Relaxed structures: Cu(001) on Sr-ended SrSnO3(010) (orthorhombic perovskite structure)

The metal film is strained to fit the substrate, and the learned potential PET-MAD placed it. DFT then relaxed the substrate's upper half and the film's two nearest planes, with the rest of the film rigid.

The substrate's slab alone (96 O, 32 Sn and 32 Sr atoms), relaxed in r2SCAN+rVV10:
160
Lattice="5.7032 0 0 0 22.8528 0 0 0 33.2916" pbc="T T F"
O 1.652 1.223 5.5
O 1.2 4.08 5.502
O 1.652 6.936 5.5
O 1.2 9.793 5.502
O 1.652 12.649 5.5
O 1.2 15.506 5.502
O 1.652 18.363 5.5
O 1.2 21.22 5.502
Sn 0.051 0.02 5.772
Sn 2.801 2.876 5.772
Sn 0.051 5.733 5.772
Sn 2.801 8.59 5.772
Sn 0.051 11.447 5.772
Sn 2.801 14.303 5.772
Sn 0.051 17.16 5.772
Sn 2.801 20.016 5.772
O 4.404 1.556 5.961
O 4.151 4.413 5.962
O 4.404 7.27 5.961
O 4.151 10.126 5.962
O 4.404 12.983 5.961
O 4.151 15.839 5.962
O 4.404 18.696 5.961
O 4.151 21.552 5.962
Sr 2.893 0.133 7.699
Sr 5.661 2.99 7.699
Sr 2.893 5.846 7.699
Sr 5.661 8.704 7.699
Sr 2.893 11.56 7.699
Sr 5.661 14.417 7.699
Sr 2.893 17.273 7.699
Sr 5.661 20.13 7.699
O 2.49 2.801 7.757
O 0.36 5.659 7.757
O 2.49 8.514 7.757
O 0.36 11.372 7.757
O 2.49 14.228 7.757
O 0.36 17.085 7.757
O 2.49 19.941 7.757
O 0.36 22.798 7.757
O 4.463 1.611 9.466
O 4.09 4.468 9.465
O 4.463 7.324 9.466
O 4.09 10.181 9.465
O 4.463 13.037 9.466
O 4.09 15.894 9.465
O 4.463 18.751 9.466
O 4.09 21.608 9.465
Sn 2.855 2.853 9.778
Sn 5.698 5.71 9.778
Sn 2.855 8.566 9.778
Sn 5.698 11.423 9.778
Sn 2.855 14.279 9.778
Sn 5.698 17.136 9.778
Sn 2.855 19.992 9.778
Sn 5.698 22.849 9.778
O 1.616 1.237 10.038
O 1.234 4.093 10.038
O 1.616 6.95 10.038
O 1.234 9.806 10.038
O 1.616 12.663 10.038
O 1.234 15.519 10.038
O 1.616 18.376 10.038
O 1.234 21.233 10.038
O 5.319 0.074 11.784
Sr 0.031 2.703 11.784
O 3.236 2.931 11.784
Sr 2.821 5.56 11.784
O 5.319 5.788 11.784
Sr 0.031 8.416 11.784
O 3.236 8.644 11.784
Sr 2.821 11.273 11.784
O 5.319 11.501 11.784
Sr 0.031 14.13 11.784
O 3.236 14.357 11.784
Sr 2.821 16.986 11.784
O 5.319 17.214 11.784
Sr 0.031 19.843 11.784
O 3.236 20.071 11.784
Sr 2.821 22.7 11.784
O 1.613 1.242 13.518
O 1.238 4.099 13.517
O 1.613 6.956 13.518
O 1.238 9.812 13.517
O 1.613 12.669 13.518
O 1.238 15.525 13.517
O 1.613 18.382 13.518
O 1.238 21.239 13.517
Sn 5.701 0.001 13.804
Sn 2.853 2.857 13.804
Sn 5.701 5.714 13.804
Sn 2.853 8.57 13.804
Sn 5.701 11.427 13.804
Sn 2.853 14.284 13.804
Sn 5.701 17.14 13.804
Sn 2.853 19.997 13.804
O 4.468 1.617 14.074
O 4.087 4.473 14.074
O 4.468 7.33 14.074
O 4.087 10.187 14.074
O 4.468 13.043 14.074
O 4.087 15.9 14.074
O 4.468 18.756 14.074
O 4.087 21.613 14.074
Sr 2.875 0.158 15.803
O 2.489 2.777 15.823
Sr 5.679 3.015 15.803
O 0.362 5.634 15.823
Sr 2.875 5.871 15.803
O 2.489 8.491 15.823
Sr 5.679 8.728 15.803
O 0.362 11.347 15.823
Sr 2.875 11.585 15.803
O 2.489 14.204 15.823
Sr 5.679 14.441 15.803
O 0.362 17.06 15.823
Sr 2.875 17.298 15.803
O 2.489 19.917 15.823
Sr 5.679 20.154 15.803
O 0.362 22.774 15.823
O 4.521 1.662 17.58
O 4.033 4.518 17.58
O 4.521 7.375 17.58
O 4.033 10.232 17.58
O 4.521 13.088 17.58
O 4.033 15.945 17.58
O 4.521 18.801 17.58
O 4.033 21.658 17.58
Sn 2.842 2.842 17.861
Sn 0.009 5.698 17.861
Sn 2.842 8.555 17.861
Sn 0.009 11.412 17.861
Sn 2.842 14.268 17.861
Sn 0.009 17.125 17.861
Sn 2.842 19.981 17.861
Sn 0.009 22.838 17.861
O 1.686 1.16 18.068
O 1.165 4.017 18.068
O 1.686 6.873 18.068
O 1.165 9.73 18.068
O 1.686 12.587 18.068
O 1.165 15.443 18.068
O 1.686 18.3 18.068
O 1.165 21.156 18.068
Sr 5.613 2.662 19.708
Sr 2.941 5.518 19.707
Sr 5.613 8.375 19.708
Sr 2.941 11.232 19.707
Sr 5.613 14.088 19.708
Sr 2.941 16.945 19.707
Sr 5.613 19.802 19.708
Sr 2.941 22.658 19.707
O 5.408 0.094 19.871
O 3.146 2.951 19.871
O 5.408 5.807 19.871
O 3.146 8.664 19.871
O 5.408 11.521 19.871
O 3.146 14.377 19.871
O 5.408 17.234 19.871
O 3.146 20.09 19.871

The strained film alone (84 Cu atoms), relaxed in r2SCAN+rVV10:
84
Lattice="5.7032 0 0 0 22.8528 0 0 0 33.2916" pbc="T T F"
Cu 5.112 0.205 22.082
Cu 1.582 1.293 22.082
Cu 3.755 2.382 22.082
Cu 0.224 3.47 22.082
Cu 2.397 4.558 22.082
Cu 4.569 5.646 22.082
Cu 1.039 6.734 22.082
Cu 3.211 7.823 22.082
Cu 5.384 8.911 22.082
Cu 1.853 9.999 22.082
Cu 4.026 11.087 22.082
Cu 0.495 12.176 22.082
Cu 2.668 13.264 22.082
Cu 4.841 14.352 22.082
Cu 1.31 15.44 22.082
Cu 3.483 16.529 22.082
Cu 5.655 17.617 22.082
Cu 2.125 18.705 22.082
Cu 4.298 19.793 22.082
Cu 0.767 20.881 22.082
Cu 2.94 21.97 22.082
Cu 3.347 0.749 23.861
Cu 5.519 1.838 23.861
Cu 1.989 2.926 23.861
Cu 4.162 4.014 23.861
Cu 0.631 5.102 23.861
Cu 2.804 6.191 23.861
Cu 4.976 7.279 23.861
Cu 1.446 8.367 23.861
Cu 3.618 9.455 23.861
Cu 0.088 10.543 23.861
Cu 2.261 11.632 23.861
Cu 4.433 12.72 23.861
Cu 0.903 13.808 23.861
Cu 3.075 14.896 23.861
Cu 5.248 15.985 23.861
Cu 1.717 17.073 23.861
Cu 3.89 18.161 23.861
Cu 0.359 19.249 23.861
Cu 2.532 20.337 23.861
Cu 4.705 21.426 23.861
Cu 1.174 22.514 23.861
Cu 5.112 0.205 25.707
Cu 1.581 1.294 25.707
Cu 3.754 2.382 25.707
Cu 0.223 3.47 25.707
Cu 2.396 4.558 25.707
Cu 4.569 5.647 25.707
Cu 1.038 6.735 25.707
Cu 3.211 7.823 25.707
Cu 5.383 8.911 25.707
Cu 1.853 9.999 25.707
Cu 4.026 11.088 25.707
Cu 0.495 12.176 25.707
Cu 2.668 13.264 25.707
Cu 4.84 14.352 25.707
Cu 1.31 15.441 25.707
Cu 3.482 16.529 25.707
Cu 5.655 17.617 25.707
Cu 2.124 18.705 25.707
Cu 4.297 19.794 25.707
Cu 0.766 20.882 25.707
Cu 2.939 21.97 25.707
Cu 3.347 0.75 27.488
Cu 5.519 1.838 27.488
Cu 1.989 2.926 27.488
Cu 4.161 4.014 27.488
Cu 0.631 5.103 27.488
Cu 2.803 6.191 27.488
Cu 4.976 7.279 27.488
Cu 1.446 8.367 27.488
Cu 3.618 9.455 27.488
Cu 0.088 10.544 27.488
Cu 2.26 11.632 27.488
Cu 4.433 12.72 27.488
Cu 0.902 13.808 27.488
Cu 3.075 14.896 27.488
Cu 5.248 15.985 27.488
Cu 1.717 17.073 27.488
Cu 3.89 18.161 27.488
Cu 0.359 19.25 27.488
Cu 2.532 20.338 27.488
Cu 4.705 21.426 27.488
Cu 1.174 22.514 27.488
